Relaxed surfaces of Ru3As3SrNa (P4/nmm)

Miller indices refer to the conventional cell with roughly a = 4.2 Å, c = 17.5 Å. A slab's termination, or an adsorbate's site, needn't be the most stable one. Unless it was free, the lattice is the bulk crystal's, which may come from another functional.

A (001) slab (6 As, 2 Na, 6 Ru and 2 Sr atoms), relaxed in r2SCAN+rVV10:
16
Lattice="4.1401 0 0 0 4.1401 0 0 0 31.3866" pbc="T T F"
Na 1.035 1.035 7.703
As 3.105 3.105 8.687
Ru 3.105 1.035 9.991
Ru 1.035 3.105 9.991
As 1.035 1.035 11.217
Sr 3.105 3.105 12.842
As 1.035 1.035 14.468
Ru 3.105 1.035 15.693
Ru 1.035 3.105 15.693
As 3.105 3.105 16.919
Sr 1.035 1.035 18.544
As 3.105 3.105 20.169
Ru 3.105 1.035 21.396
Ru 1.035 3.105 21.396
As 1.035 1.035 22.699
Na 3.105 3.105 23.683

A (113) slab (24 As, 8 Na, 24 Ru and 8 Sr atoms), relaxed in r2SCAN+rVV10:
64
Lattice="5.855 0 0 2.9275 20.0536 0 0 0 25.0662" pbc="T T F"
Na 2.928 5.073 7.557
As 5.855 4.142 7.92
As 2.928 11.616 7.941
As 2.928 17.928 7.868
Sr 5.855 19.501 8.443
Sr 5.855 13.168 8.511
Ru 1.611 2.556 8.707
Ru 4.244 2.556 8.707
Na 5.855 7.168 8.757
Ru 4.486 10.071 8.824
Ru 7.224 10.071 8.824
Ru 4.494 16.38 8.754
Ru 7.216 16.38 8.754
As 5.855 0.812 9.283
As 2.928 8.224 9.296
As 2.928 14.594 9.289
As 2.928 3.111 10.64
As 5.855 10.432 10.73
As 5.855 16.766 10.66
Na 5.855 3.974 10.883
Ru 1.449 1.22 11.185
Ru 4.406 1.22 11.185
Ru 1.473 8.593 11.23
Ru 4.382 8.593 11.23
Sr 2.928 11.79 11.201
Ru 4.376 14.932 11.201
Ru 7.334 14.932 11.201
Sr 2.928 18.131 11.157
Na 2.928 5.924 11.434
As 5.855 6.792 11.983
As 5.855 13.224 11.985
As 5.855 19.569 11.957
As 5.855 1.723 13.083
As 2.928 9 13.109
As 2.928 15.344 13.082
Na 2.928 2.59 13.632
Ru 4.401 19.975 13.836
Ru 7.309 19.975 13.836
Ru 1.449 7.295 13.881
Ru 4.406 7.295 13.881
Sr 5.855 10.437 13.91
Ru 4.406 13.636 13.865
Ru 7.304 13.636 13.865
Sr 5.855 16.778 13.865
Na 5.855 4.54 14.183
As 2.928 18.137 14.336
As 2.928 5.404 14.426
As 2.928 11.802 14.406
As 2.928 0.291 15.77
As 5.855 7.703 15.784
As 5.855 13.974 15.777
Ru 4.297 18.497 16.242
Ru 7.413 18.497 16.242
Na 5.855 1.347 16.309
Ru 4.289 12.188 16.312
Ru 7.421 12.188 16.312
Ru 1.611 5.959 16.359
Ru 4.244 5.959 16.359
Sr 2.928 9.067 16.623
Sr 2.928 15.401 16.555
As 5.855 4.373 17.146
As 5.855 16.952 17.125
As 5.855 10.64 17.198
Na 2.928 3.442 17.509

A (101) slab (18 As, 6 Na, 18 Ru and 6 Sr atoms), relaxed in r2SCAN+rVV10:
48
Lattice="4.1401 0 0 0 18.4974 0 0 0 27.5231" pbc="T T F"
As 1.035 4.102 7.744
Ru 3.105 5.182 8.138
Na 1.035 7.554 8.143
As 3.105 16.668 8.399
Ru 1.035 17.749 8.805
As 1.035 10.718 9.132
Sr 3.105 2.07 9.256
Ru 3.105 11.801 9.549
Sr 1.035 14.591 9.944
Ru 1.035 4.829 10.028
As 3.105 6.147 10.332
Ru 3.105 17.328 10.726
Na 3.105 9.111 10.871
As 1.035 0.051 11.023
Ru 1.035 11.343 11.477
As 1.035 3.174 11.754
As 3.105 12.568 11.783
Ru 3.105 4.372 12.017
Na 1.035 6.641 12.532
As 3.105 15.682 12.475
Ru 1.035 16.877 12.747
As 1.035 9.612 13.202
Sr 3.105 1.142 13.397
Ru 3.105 10.875 13.48
Ru 1.035 3.915 14.043
Sr 1.035 13.649 14.126
As 3.105 5.179 14.321
Ru 3.105 16.412 14.776
Na 3.105 8.15 14.991
As 1.035 17.606 15.048
Ru 1.035 10.419 15.506
As 1.035 2.223 15.74
As 3.105 11.617 15.769
Ru 3.105 3.448 16.046
As 3.105 14.74 16.501
Na 1.035 5.68 16.652
Ru 1.035 15.96 16.797
As 1.035 8.643 17.191
Ru 3.105 9.962 17.495
Sr 3.105 0.2 17.579
Ru 1.035 2.99 17.974
Sr 1.035 12.721 18.267
As 3.105 4.073 18.391
Ru 3.105 15.539 18.718
As 1.035 16.62 19.125
Na 3.105 7.237 19.38
Ru 1.035 9.609 19.385
As 3.105 10.689 19.779

A (102) slab (18 As, 6 Na, 18 Ru and 6 Sr atoms), relaxed in r2SCAN+rVV10:
48
Lattice="4.1401 0 0 0 19.8388 0 0 0 26.8804" pbc="T T F"
As 1.035 10.239 7.637
As 3.105 15.952 8.217
Ru 3.105 11.114 8.339
Na 3.105 8.17 8.785
As 1.035 1.885 8.867
Ru 1.035 16.897 8.87
Sr 1.035 13.602 9.265
Ru 3.105 2.868 9.479
Sr 3.105 19.456 9.93
Na 1.035 5.022 10.057
Ru 1.035 10.094 10.05
Ru 3.105 16.03 10.644
As 3.105 11.184 10.692
As 1.035 17.138 11.213
Ru 1.035 2.093 11.264
As 1.035 7.937 11.256
As 3.105 3.309 11.837
Ru 3.105 9.085 11.837
As 3.105 14.024 11.966
Ru 1.035 15.118 12.509
As 1.035 0.15 12.651
Na 3.105 6.129 12.775
Sr 1.035 11.671 13.138
Ru 3.105 1.263 13.166
Ru 1.035 8.207 13.715
Sr 3.105 17.639 13.742
Na 1.035 3.342 14.106
As 3.105 9.321 14.229
Ru 3.105 14.191 14.372
As 1.035 15.286 14.915
Ru 1.035 0.386 15.043
As 1.035 6.162 15.044
As 3.105 1.534 15.624
Ru 3.105 7.378 15.617
As 3.105 12.172 15.668
Ru 1.035 13.28 16.237
As 1.035 18.126 16.188
Na 3.105 4.449 16.824
Ru 3.105 19.215 16.83
Sr 1.035 9.854 16.95
Ru 1.035 6.603 17.402
Sr 3.105 15.707 17.615
As 3.105 7.586 18.014
Ru 3.105 12.413 18.011
Na 1.035 1.301 18.095
Ru 1.035 18.196 18.542
As 1.035 13.357 18.663
As 3.105 19.07 19.243

A (103) slab (18 As, 6 Na, 18 Ru and 6 Sr atoms), relaxed in r2SCAN+rVV10:
48
Lattice="4.1401 0 0 0 21.8924 0 0 0 25.6733" pbc="T T F"
As 1.035 3.003 7.879
As 1.035 11.497 8.039
Ru 3.105 3.896 8.651
Sr 3.105 0.698 8.751
Na 3.105 9.263 8.801
Ru 3.105 19.117 8.796
Ru 3.105 12.222 8.887
As 1.035 20.101 9.147
Na 1.035 5.925 9.523
As 3.105 16.877 9.589
Ru 1.035 2.851 10.291
Sr 1.035 14.455 10.261
Ru 1.035 17.924 10.333
Ru 1.035 10.923 10.388
As 3.105 3.945 11.045
As 1.035 8.589 11.182
As 3.105 11.882 11.22
As 1.035 0.691 11.326
Sr 3.105 20.089 11.91
Ru 3.105 1.714 12.024
Ru 3.105 9.615 11.954
Ru 3.105 16.637 12.002
Na 3.105 6.555 12.382
As 1.035 17.616 12.71
As 3.105 14.424 12.964
Na 1.035 3.593 13.292
Ru 1.035 8.435 13.649
Ru 1.035 0.534 13.719
Ru 1.035 15.403 13.671
Sr 1.035 11.951 13.763
As 3.105 9.457 14.347
As 3.105 1.559 14.492
As 1.035 20.159 14.453
As 1.035 6.204 14.628
Ru 3.105 14.117 15.34
Ru 3.105 21.118 15.285
Ru 3.105 7.298 15.382
Sr 3.105 17.586 15.412
As 1.035 15.163 16.084
Na 3.105 4.223 16.15
As 3.105 11.94 16.527
Ru 1.035 19.819 16.786
Na 1.035 0.885 16.873
Sr 1.035 9.45 16.922
Ru 1.035 12.924 16.877
Ru 1.035 6.253 17.023
As 3.105 20.544 17.635
As 3.105 7.145 17.795

A (214) slab (36 As, 12 Na, 36 Ru and 12 Sr atoms), relaxed in r2SCAN+rVV10:
96
Lattice="9.2576 0 0 3.703 19.4901 0 0 0 25.6326" pbc="T T F"
Na 3.203 12.593 7.561
Ru 10.918 15.254 8.108
As 8.913 16.642 8.162
As 5.878 14.007 8.309
Sr 11.636 18.385 8.349
As 1.303 0.933 8.439
Ru 6.251 1.95 8.434
As 4.28 3.373 8.48
Sr 6.992 5.158 8.696
Ru 4.042 15.385 8.753
As 9.638 7.163 8.872
Ru 5.322 8.175 8.852
As 3.369 9.622 8.867
Na 8.796 13.321 8.976
Ru 8.7 2.181 9.075
Na 6.062 11.052 9.166
Ru 6.993 15.802 9.408
Ru 7.778 8.409 9.5
Ru 2.358 2.6 9.758
As 5.092 17.313 9.77
Sr 7.831 19.166 9.867
As 9.732 4.115 10.128
Ru 10.689 8.871 10.144
Sr 3.22 5.963 10.202
As 11.548 14.509 10.244
Ru 9.698 16.158 10.356
As 8.789 10.417 10.477
As 6.942 1.408 10.567
Ru 5.066 2.975 10.702
As 6.011 7.668 10.992
Na 2.33 11.703 10.984
Ru 4.158 9.257 11.099
Na 5.125 14.025 11.231
Ru 3.245 16.564 11.178
Ru 7.878 3.408 11.527
As 10.62 17.991 11.586
Sr 0.525 0.388 11.679
As 7.85 15.316 11.667
Ru 6.939 9.683 11.901
As 3.219 2.198 12.011
As 5.981 4.797 11.96
Ru 6.028 16.902 11.963
Sr 8.86 6.674 12.085
Ru 1.406 3.721 12.333
As 5.062 11.192 12.289
As 2.3 8.496 12.407
Na 7.926 12.479 12.589
Ru 9.733 10.005 12.704
Ru 8.782 17.225 12.929
Na 10.589 14.751 13.043
As 6.957 18.733 13.226
Ru 4.149 4.018 13.3
As 4.196 16.038 13.344
Sr 5.952 1.066 13.548
As 2.335 5.541 13.622
As 8.831 2.942 13.672
Ru 3.229 10.327 13.669
Ru 11.576 17.546 13.731
Sr 5.03 7.351 13.953
As 7.895 9.238 14.047
As 10.665 11.914 13.966
Ru 6.934 4.331 14.106
Na 4.133 13.204 14.402
Ru 6.013 10.665 14.455
Ru 5.099 17.972 14.533
As 8.802 0.071 14.641
Na 6.928 15.526 14.648
Ru 9.746 4.764 14.931
As 7.87 6.331 15.066
As 9.726 16.812 15.156
Ru 8.817 11.072 15.276
Sr 2.334 1.776 15.431
As 6.967 12.721 15.389
As 5.08 3.624 15.505
Ru 7.826 18.358 15.489
Sr 10.685 8.063 15.765
Ru 3.196 5.14 15.874
As 4.165 9.916 15.862
Ru 10.737 18.821 16.133
Ru 2.264 11.427 16.224
Na 3.196 16.178 16.466
Ru 6.113 5.558 16.558
Na 9.719 13.909 16.656
As 5.174 0.577 16.76
As 5.889 17.608 16.766
Ru 3.935 19.054 16.781
Sr 7.82 2.581 16.937
Ru 5.216 11.845 16.88
As 1.275 4.366 17.153
Ru 8.561 5.79 17.199
As 4.252 6.806 17.193
Sr 6.879 8.844 17.283
As 3.38 13.222 17.324
As 9.602 10.588 17.471
Ru 7.597 11.975 17.524
Na 6.055 14.636 18.072

A (100) slab (18 As, 6 Na, 18 Ru and 6 Sr atoms), relaxed in r2SCAN+rVV10:
48
Lattice="4.1401 0 0 0 18.0282 0 0 0 25.7503" pbc="T T F"
Na 3.105 8.011 7.324
As 3.105 0.882 7.576
As 3.105 4.551 7.603
As 3.105 11.274 7.697
Sr 3.105 15.081 7.679
Ru 1.035 5.669 7.784
Ru 1.035 17.784 7.808
Ru 1.035 12.42 7.889
Sr 1.035 2.757 9.461
Ru 3.105 5.715 9.698
As 1.035 7.068 9.723
Na 1.035 10.081 9.739
Ru 3.105 17.872 9.766
Ru 3.105 12.372 9.879
As 1.035 13.612 9.924
As 1.035 16.628 9.859
As 3.105 4.444 11.723
Ru 1.035 5.682 11.735
As 3.105 1.171 11.769
Na 3.105 8.02 11.773
Ru 1.035 17.973 11.837
As 3.105 11.059 11.946
Ru 1.035 12.35 11.948
Sr 3.105 15.168 12.017
Sr 1.035 2.86 13.733
Ru 3.105 5.678 13.802
As 1.035 6.969 13.805
Ru 3.105 0.055 13.913
Na 1.035 10.008 13.978
Ru 3.105 12.346 14.015
As 1.035 13.584 14.027
As 1.035 16.857 13.981
As 3.105 4.416 15.826
As 3.105 1.4 15.891
Ru 1.035 5.656 15.871
Ru 1.035 0.156 15.984
Na 3.105 7.947 16.012
As 3.105 10.96 16.027
Ru 1.035 12.314 16.053
Sr 3.105 15.271 16.29
Ru 3.105 0.244 17.942
Ru 3.105 5.608 17.861
Ru 3.105 12.359 17.966
Sr 1.035 2.948 18.071
As 1.035 6.754 18.054
As 1.035 13.477 18.147
As 1.035 17.146 18.174
Na 1.035 10.018 18.427
